Relaxed structures from a DFT study of interstitial Ta at the 90° Shockley partial in Si (Fd-3m)

They can include metastable forms and reference structures, such as a clean host or a free molecule. Learned potentials proposed many of the starting structures, and made any amorphous part.

The defect in the dipole's cell (Si576Ta, charge +2, net moment 3 μB), relaxed in r2SCAN:
577
Lattice="18.8602 -18.9094 0.0129 21.0645 18.9094 -0.0214 0 0 15.3992" pbc="T T T"
Si 19.639 -16.15 0.017
Si 21.828 -15.35 0.019
Si 15.071 -12.993 0.013
Si 21.735 -12.993 0.015
Si 17.293 -12.201 0.016
Si 23.92 -12.166 0.014
Si 10.549 -9.86 0.015
Si 17.26 -9.836 0.014
Si 23.893 -9.824 0.012
Si 19.485 -9.053 0.014
Si 19.516 -6.693 0.015
Si 26.124 -6.705 0.006
Si 8.26 -5.883 0.009
Si 15.069 -5.895 0.007
Si 21.744 -5.902 0.013
Si 28.333 -5.935 0.035
Si 28.399 -3.593 0.014
Si 15.166 -3.53 0.006
Si 21.844 -3.544 0.011
Si 3.682 -2.757 0.018
Si 17.439 -2.755 0.006
Si 17.737 -0.406 0.014
Si 1.082 0.397 0.026
Si 19.975 0.4 -0.005
Si 20.259 2.749 0.006
Si 34.018 2.712 0.009
Si 7.338 2.788 0.003
Si 13.746 2.891 0.018
Si 29.332 3.441 0.038
Si 22.508 3.546 0.004
Si 15.954 3.602 0.008
Si 36.228 3.552 0.002
Si 29.363 5.837 0.017
Si 16.019 5.936 0.01
Si 22.618 5.904 0.002
Si 31.61 6.648 -0.005
Si 18.228 6.709 0.003
Si 24.861 6.682 0.003
Si 24.895 9.048 0.001
Si 11.645 9.061 -0.004
Si 18.254 9.054 0.003
Si 13.851 9.819 0.026
Si 20.46 9.849 -0.003
Si 27.13 9.83 0.012
Si 20.427 12.204 -0.006
Si 27.105 12.205 0
Si 16.028 12.941 -0.013
Si 22.635 12.995 -0.007
Si 22.539 15.354 -0.011
Si 18.109 16.137 -0.014
Si 30.602 -2.843 0.14
Si 3.348 -0.399 0.08
Si 7.629 0.426 0.072
Si 13.838 12.15 0.05
Si 13.349 0.61 0.264
Si 31.14 -0.601 0.647
Si 11.135 0.614 1.255
Si 33.341 -0.597 1.651
Si 11.719 -3.423 1.806
Si 10.578 2.864 1.761
Si 16.325 -16.143 1.939
Si 18.526 -15.344 1.943
Si 18.421 -12.988 1.939
Si 25.021 -12.962 1.925
Si 13.898 -12.251 1.936
Si 20.629 -12.199 1.938
Si 13.892 -9.859 1.929
Si 20.593 -9.844 1.936
Si 27.182 -9.824 1.908
Si 16.131 -9.061 1.94
Si 29.395 -9.093 1.927
Si 9.432 -9.038 1.941
Si 22.801 -9.045 1.937
Si 29.414 -6.768 1.942
Si 16.163 -6.686 1.942
Si 22.828 -6.696 1.938
Si 9.436 -6.634 1.93
Si 18.41 -5.907 1.939
Si 25.045 -5.914 1.928
Si 11.687 -5.822 1.869
Si 25.113 -3.564 1.93
Si 4.834 -3.535 1.947
Si 18.512 -3.544 1.942
Si 33.751 -2.885 1.915
Si 14.056 -2.701 1.91
Si 20.762 -2.749 1.93
Si 27.311 -2.729 1.879
Si 21.042 -0.398 1.914
Si 27.609 -0.378 1.875
Si 23.313 0.396 1.861
Si 37.714 0.406 1.908
Si 23.619 2.745 1.917
Si 4.074 2.759 1.934
Si 16.968 2.755 1.938
Si 32.737 3.394 1.924
Si 19.193 3.547 1.933
Si 25.91 3.5 1.909
Si 6.225 3.605 1.906
Si 12.713 3.723 1.923
Si 32.722 5.809 1.917
Si 19.3 5.901 1.929
Si 25.988 5.875 1.917
Si 12.74 6.029 1.928
Si 14.953 6.732 1.935
Si 21.523 6.698 1.927
Si 8.339 6.762 1.864
Si 28.268 9.033 1.935
Si 14.963 9.058 1.94
Si 21.559 9.057 1.925
Si 17.16 9.843 1.928
Si 23.783 9.847 1.924
Si 17.127 12.186 1.921
Si 23.758 12.211 1.921
Si 19.317 12.988 1.92
Si 25.981 13.009 1.925
Si 19.22 15.337 1.906
Si 21.403 16.144 1.912
Si 21.084 18.502 1.923
Si 31.605 -6.019 2.01
Si 7.057 -2.707 1.956
Si 14.529 -0.373 2.011
Si 4.478 0.413 2
Si 16.746 0.401 1.962
Si 30.387 2.666 2.023
Si 28.25 6.634 1.956
Si 31.583 -3.701 2.056
Si 6.791 -0.341 2.107
Si 29.813 0.363 2.298
Si 11.234 -0.342 3.463
Si 34.262 0.347 3.661
Si 9.467 3.677 3.697
Si 26.087 -9.067 3.836
Si 12.776 -9.029 3.846
Si 12.791 -6.629 3.825
Si 28.288 -3.658 3.767
Si 34.839 -3.623 3.845
Si 24.056 -2.75 3.846
Si 10.658 -2.649 3.754
Si 24.286 -0.397 3.824
Si 36.572 -0.414 3.778
Si 1.103 0.405 3.844
Si 26.499 0.394 3.77
Si 33.988 2.713 3.823
Si 13.687 2.781 3.83
Si 22.521 3.543 3.843
Si 36.213 3.535 3.833
Si 22.63 5.907 3.846
Si 9.447 6.002 3.764
Si 24.875 6.687 3.841
Si 18.244 9.035 3.849
Si 11.657 9.074 3.831
Si 24.912 9.063 3.843
Si 20.419 12.193 3.846
Si 27.148 12.254 3.845
Si 22.625 12.985 3.845
Si 22.521 15.341 3.839
Si 18.125 16.15 3.829
Si 19.647 -16.145 3.868
Si 21.833 -15.343 3.87
Si 15.064 -13.008 3.856
Si 21.732 -12.992 3.863
Si 17.288 -12.213 3.861
Si 23.926 -12.195 3.859
Si 10.548 -9.866 3.862
Si 23.885 -9.85 3.859
Si 17.259 -9.849 3.86
Si 19.484 -9.062 3.86
Si 19.513 -6.703 3.859
Si 26.082 -6.734 3.865
Si 28.3 -6.035 3.856
Si 15.053 -5.869 3.865
Si 21.737 -5.905 3.858
Si 8.323 -5.802 3.863
Si 21.834 -3.551 3.853
Si 15.125 -3.492 3.871
Si 8.31 -3.388 3.854
Si 3.656 -2.767 3.863
Si 17.418 -2.742 3.868
Si 3.334 -0.407 3.869
Si 17.721 -0.393 3.923
Si 13.43 0.424 3.903
Si 19.991 0.399 3.872
Si 20.272 2.75 3.855
Si 26.982 2.717 3.873
Si 7.293 2.89 3.857
Si 15.903 3.551 3.859
Si 29.356 5.831 3.912
Si 15.997 5.903 3.86
Si 31.609 6.639 3.851
Si 18.211 6.686 3.853
Si 11.644 6.753 3.851
Si 13.871 9.801 3.877
Si 20.45 9.837 3.85
Si 27.151 9.862 3.853
Si 13.856 12.123 3.887
Si 16.034 12.947 3.86
Si 30.513 -2.804 3.968
Si 29.321 3.433 3.972
Si 7.703 0.6 4.123
Si 29.902 -0.587 4.506
Si 9.906 0.606 5.125
Si 27.699 -0.578 5.51
Si 10.445 2.849 5.63
Si 11.709 -3.433 5.739
Si 33.421 -0.393 5.703
Si 37.697 0.397 5.702
Si 8.35 6.729 5.717
Si 21.103 18.509 5.74
Si 16.299 -16.153 5.784
Si 18.508 -15.357 5.791
Si 18.41 -12.999 5.789
Si 25.013 -12.953 5.799
Si 13.94 -12.205 5.782
Si 20.619 -12.211 5.79
Si 20.579 -9.856 5.788
Si 13.913 -9.829 5.77
Si 27.158 -9.846 5.764
Si 29.401 -9.199 5.796
Si 22.788 -9.066 5.783
Si 9.43 -9.044 5.788
Si 16.148 -9.048 5.782
Si 16.177 -6.681 5.779
Si 22.797 -6.72 5.786
Si 9.434 -6.644 5.785
Si 25.007 -5.952 5.783
Si 31.664 -6.046 5.848
Si 18.421 -5.906 5.783
Si 11.681 -5.83 5.763
Ta 29.427 -4.447 5.84
Si 4.819 -3.552 5.779
Si 25.055 -3.621 5.774
Si 18.526 -3.548 5.781
Si 27.237 -2.843 5.775
Si 7.028 -2.709 5.77
Si 14.016 -2.695 5.819
Si 20.774 -2.749 5.781
Si 33.83 -2.739 5.777
Si 21.058 -0.4 5.791
Si 4.317 0.405 5.821
Si 16.587 0.407 5.847
Si 23.294 0.41 5.771
Si 16.955 2.748 5.786
Si 4.076 2.769 5.783
Si 23.597 2.759 5.779
Si 19.189 3.539 5.777
Si 25.869 3.537 5.778
Si 32.86 3.512 5.782
Si 6.234 3.622 5.802
Si 12.659 3.579 5.757
Si 12.708 5.925 5.766
Si 19.298 5.898 5.777
Si 25.972 5.901 5.777
Si 32.783 5.886 5.772
Si 14.92 6.689 5.787
Si 21.525 6.689 5.772
Si 28.228 6.669 5.807
Si 14.947 9.028 5.802
Si 21.559 9.049 5.772
Si 28.259 9.054 5.785
Si 17.153 9.81 5.777
Si 23.783 9.835 5.771
Si 17.131 12.151 5.772
Si 23.753 12.199 5.767
Si 19.313 12.986 5.77
Si 25.974 12.994 5.769
Si 19.218 15.342 5.763
Si 21.406 16.147 5.764
Si 29.408 -6.902 5.852
Si 31.741 -3.641 5.887
Si 6.526 -0.375 5.883
Si 14.265 -0.334 5.949
Si 30.63 2.693 5.881
Si 31.226 0.38 6.162
Si 9.813 -0.374 7.31
Si 26.762 0.347 7.534
Si 10.408 -2.681 7.597
Si 24.444 -0.405 7.637
Si 34.519 0.38 7.605
Si 9.463 3.67 7.59
Si 9.439 5.993 7.648
Si 19.638 -16.152 7.717
Si 21.826 -15.353 7.719
Si 15.07 -12.993 7.713
Si 21.73 -12.998 7.715
Si 17.292 -12.202 7.716
Si 23.916 -12.173 7.716
Si 10.549 -9.86 7.715
Si 17.258 -9.837 7.713
Si 23.881 -9.834 7.713
Si 12.785 -9.05 7.697
Si 19.484 -9.054 7.713
Si 26.089 -9.062 7.699
Si 12.813 -6.665 7.675
Si 19.511 -6.694 7.714
Si 26.084 -6.725 7.707
Si 8.26 -5.882 7.709
Si 15.069 -5.895 7.706
Si 21.738 -5.903 7.714
Si 34.83 -3.645 7.71
Si 8.185 -3.509 7.698
Si 15.165 -3.53 7.706
Si 21.841 -3.545 7.71
Si 3.681 -2.758 7.718
Si 17.438 -2.755 7.706
Si 24.074 -2.746 7.701
Si 17.736 -0.406 7.714
Si 36.728 -0.408 7.661
Si 1.081 0.396 7.728
Si 19.974 0.4 7.696
Si 20.258 2.749 7.706
Si 27.022 2.707 7.664
Si 34.016 2.716 7.712
Si 7.338 2.787 7.703
Si 13.745 2.893 7.719
Si 29.331 3.439 7.742
Si 22.507 3.547 7.705
Si 15.954 3.602 7.708
Si 36.228 3.552 7.702
Si 29.363 5.837 7.718
Si 16.02 5.937 7.712
Si 22.618 5.905 7.703
Si 31.61 6.648 7.696
Si 11.648 6.72 7.691
Si 18.229 6.708 7.703
Si 24.861 6.682 7.705
Si 11.661 9.043 7.725
Si 24.894 9.048 7.702
Si 18.254 9.054 7.707
Si 13.862 9.815 7.729
Si 20.46 9.848 7.698
Si 27.129 9.83 7.712
Si 20.427 12.203 7.696
Si 27.105 12.206 7.7
Si 16.039 12.932 7.692
Si 22.635 12.995 7.693
Si 22.538 15.353 7.691
Si 18.121 16.137 7.692
Si 28.292 -5.998 7.798
Si 28.294 -3.561 7.844
Si 3.347 -0.399 7.78
Si 7.629 0.425 7.772
Si 13.846 12.149 7.787
Si 30.604 -2.857 7.877
Si 13.348 0.611 7.964
Si 31.125 -0.6 8.342
Si 11.134 0.614 8.956
Si 33.331 -0.604 9.355
Si 11.719 -3.424 9.506
Si 10.577 2.865 9.463
Si 16.324 -16.145 9.64
Si 18.525 -15.345 9.643
Si 18.42 -12.99 9.639
Si 25.018 -12.966 9.627
Si 13.898 -12.252 9.637
Si 20.627 -12.202 9.639
Si 13.892 -9.86 9.629
Si 20.589 -9.846 9.636
Si 27.179 -9.831 9.618
Si 16.131 -9.062 9.64
Si 29.397 -9.114 9.644
Si 9.432 -9.039 9.641
Si 22.797 -9.049 9.641
Si 16.163 -6.686 9.642
Si 22.818 -6.7 9.639
Si 9.436 -6.635 9.629
Si 18.41 -5.907 9.64
Si 25.033 -5.921 9.642
Si 11.687 -5.822 9.569
Si 25.108 -3.57 9.629
Si 4.834 -3.535 9.648
Si 18.513 -3.544 9.641
Si 33.742 -2.893 9.629
Si 14.056 -2.7 9.61
Si 20.764 -2.75 9.632
Si 21.042 -0.399 9.613
Si 27.611 -0.393 9.579
Si 23.313 0.395 9.564
Si 37.711 0.405 9.613
Si 23.619 2.744 9.617
Si 4.072 2.757 9.634
Si 16.967 2.755 9.638
Si 32.736 3.394 9.628
Si 19.192 3.547 9.634
Si 25.91 3.496 9.614
Si 6.224 3.602 9.607
Si 12.712 3.723 9.625
Si 32.721 5.808 9.618
Si 19.299 5.901 9.63
Si 25.989 5.873 9.618
Si 12.739 6.029 9.641
Si 14.953 6.732 9.637
Si 21.522 6.698 9.627
Si 8.338 6.757 9.568
Si 28.268 9.032 9.635
Si 21.558 9.057 9.626
Si 17.16 9.843 9.632
Si 23.782 9.847 9.624
Si 17.128 12.185 9.635
Si 23.758 12.212 9.622
Si 19.318 12.988 9.623
Si 25.981 13.009 9.625
Si 19.219 15.337 9.618
Si 21.402 16.144 9.615
Si 21.082 18.501 9.624
Si 29.416 -6.794 9.675
Si 31.601 -6.022 9.737
Si 7.057 -2.707 9.656
Si 14.529 -0.373 9.711
Si 4.478 0.411 9.7
Si 16.746 0.401 9.662
Si 30.389 2.655 9.724
Si 28.25 6.633 9.657
Si 14.962 9.06 9.653
Si 31.574 -3.705 9.8
Si 27.304 -2.742 9.755
Si 6.791 -0.341 9.807
Si 29.811 0.348 10.019
Si 11.234 -0.343 11.164
Si 34.251 0.341 11.372
Si 9.466 3.677 11.398
Si 26.081 -9.08 11.548
Si 12.776 -9.03 11.546
Si 12.792 -6.63 11.525
Si 10.658 -2.649 11.454
Si 24.289 -0.403 11.523
Si 36.564 -0.417 11.479
Si 1.103 0.404 11.544
Si 26.504 0.38 11.48
Si 33.986 2.707 11.524
Si 13.686 2.78 11.532
Si 22.521 3.542 11.543
Si 36.211 3.534 11.534
Si 22.63 5.906 11.546
Si 9.448 6.001 11.47
Si 24.875 6.687 11.54
Si 24.912 9.062 11.543
Si 20.419 12.193 11.548
Si 27.148 12.253 11.545
Si 22.625 12.985 11.545
Si 22.521 15.341 11.54
Si 18.109 16.147 11.534
Si 19.645 -16.147 11.568
Si 21.831 -15.345 11.571
Si 15.063 -13.01 11.557
Si 21.73 -12.996 11.564
Si 17.287 -12.214 11.561
Si 23.922 -12.201 11.561
Si 10.548 -9.867 11.561
Si 23.882 -9.858 11.56
Si 17.258 -9.85 11.56
Si 19.483 -9.063 11.561
Si 26.085 -6.753 11.56
Si 19.514 -6.703 11.56
Si 28.298 -6.053 11.579
Si 15.053 -5.869 11.565
Si 21.737 -5.907 11.563
Si 8.323 -5.803 11.563
Si 28.345 -3.749 11.593
Si 21.837 -3.553 11.554
Si 34.818 -3.612 11.578
Si 15.126 -3.492 11.57
Si 8.31 -3.388 11.553
Si 3.657 -2.767 11.564
Si 24.061 -2.756 11.556
Si 17.419 -2.742 11.568
Si 3.334 -0.408 11.569
Si 17.721 -0.393 11.622
Si 13.43 0.424 11.603
Si 19.992 0.398 11.572
Si 20.271 2.749 11.554
Si 26.986 2.707 11.573
Si 7.293 2.889 11.558
Si 15.902 3.551 11.559
Si 29.357 5.825 11.61
Si 15.996 5.903 11.562
Si 31.608 6.638 11.552
Si 18.21 6.686 11.553
Si 11.641 6.764 11.558
Si 18.242 9.036 11.553
Si 11.642 9.082 11.571
Si 13.858 9.808 11.582
Si 20.449 9.838 11.551
Si 27.151 9.862 11.552
Si 13.851 12.129 11.622
Si 16.025 12.956 11.563
Si 30.468 -2.866 11.727
Si 29.324 3.424 11.674
Si 7.703 0.599 11.823
Si 29.911 -0.614 12.225
Si 9.906 0.605 12.825
Si 27.697 -0.609 13.217
Si 10.445 2.848 13.33
Si 11.709 -3.434 13.439
Si 33.417 -0.427 13.407
Si 37.696 0.397 13.399
Si 8.353 6.741 13.418
Si 21.102 18.509 13.439
Si 16.299 -16.154 13.483
Si 18.508 -15.357 13.491
Si 18.41 -12.999 13.49
Si 25.019 -12.95 13.499
Si 13.941 -12.204 13.482
Si 20.619 -12.211 13.49
Si 20.582 -9.855 13.488
Si 13.914 -9.828 13.47
Si 27.192 -9.836 13.465
Si 22.789 -9.064 13.484
Si 29.396 -9.073 13.501
Si 9.43 -9.045 13.487
Si 16.149 -9.047 13.482
Si 29.401 -6.751 13.52
Si 16.178 -6.68 13.48
Si 22.81 -6.719 13.487
Si 9.434 -6.644 13.484
Si 31.602 -6.004 13.546
Si 18.422 -5.905 13.484
Si 25.02 -5.948 13.483
Si 11.681 -5.831 13.463
Si 4.82 -3.552 13.479
Si 25.083 -3.614 13.479
Si 18.527 -3.547 13.481
Si 27.287 -2.889 13.472
Si 33.709 -2.789 13.48
Si 7.029 -2.71 13.47
Si 14.017 -2.696 13.519
Si 20.776 -2.749 13.481
Si 21.059 -0.4 13.49
Si 4.318 0.406 13.521
Si 16.588 0.407 13.546
Si 23.296 0.407 13.47
Si 16.955 2.748 13.485
Si 4.077 2.769 13.483
Si 23.598 2.757 13.478
Si 19.189 3.539 13.476
Si 25.87 3.535 13.476
Si 32.86 3.513 13.481
Si 6.234 3.625 13.502
Si 12.657 3.581 13.458
Si 12.704 5.926 13.468
Si 19.298 5.897 13.476
Si 25.973 5.9 13.475
Si 32.785 5.886 13.471
Si 14.917 6.69 13.486
Si 21.524 6.688 13.472
Si 28.229 6.667 13.505
Si 14.942 9.028 13.501
Si 21.559 9.048 13.472
Si 28.259 9.053 13.483
Si 17.147 9.815 13.477
Si 23.783 9.835 13.47
Si 17.128 12.156 13.472
Si 23.754 12.199 13.466
Si 19.311 12.987 13.469
Si 25.974 12.994 13.468
Si 19.216 15.344 13.462
Si 21.404 16.147 13.464
Si 31.588 -3.682 13.591
Si 6.526 -0.376 13.583
Si 14.266 -0.335 13.648
Si 30.636 2.686 13.582
Si 31.235 0.38 13.864
Si 9.813 -0.375 15.01
Si 26.766 0.348 15.222
Si 10.408 -2.682 15.296
Si 24.447 -0.405 15.337
Si 34.523 0.378 15.292
Si 9.463 3.672 15.289
Si 9.44 5.994 15.344
Si 12.785 -9.05 15.396
Si 26.1 -9.044 15.387
Si 12.813 -6.665 15.374
Si 34.814 -3.634 15.377
Si 8.185 -3.51 15.398
Si 24.077 -2.747 15.394
Si 36.729 -0.409 15.358
Si 27.024 2.707 15.36
Si 11.643 6.738 15.388
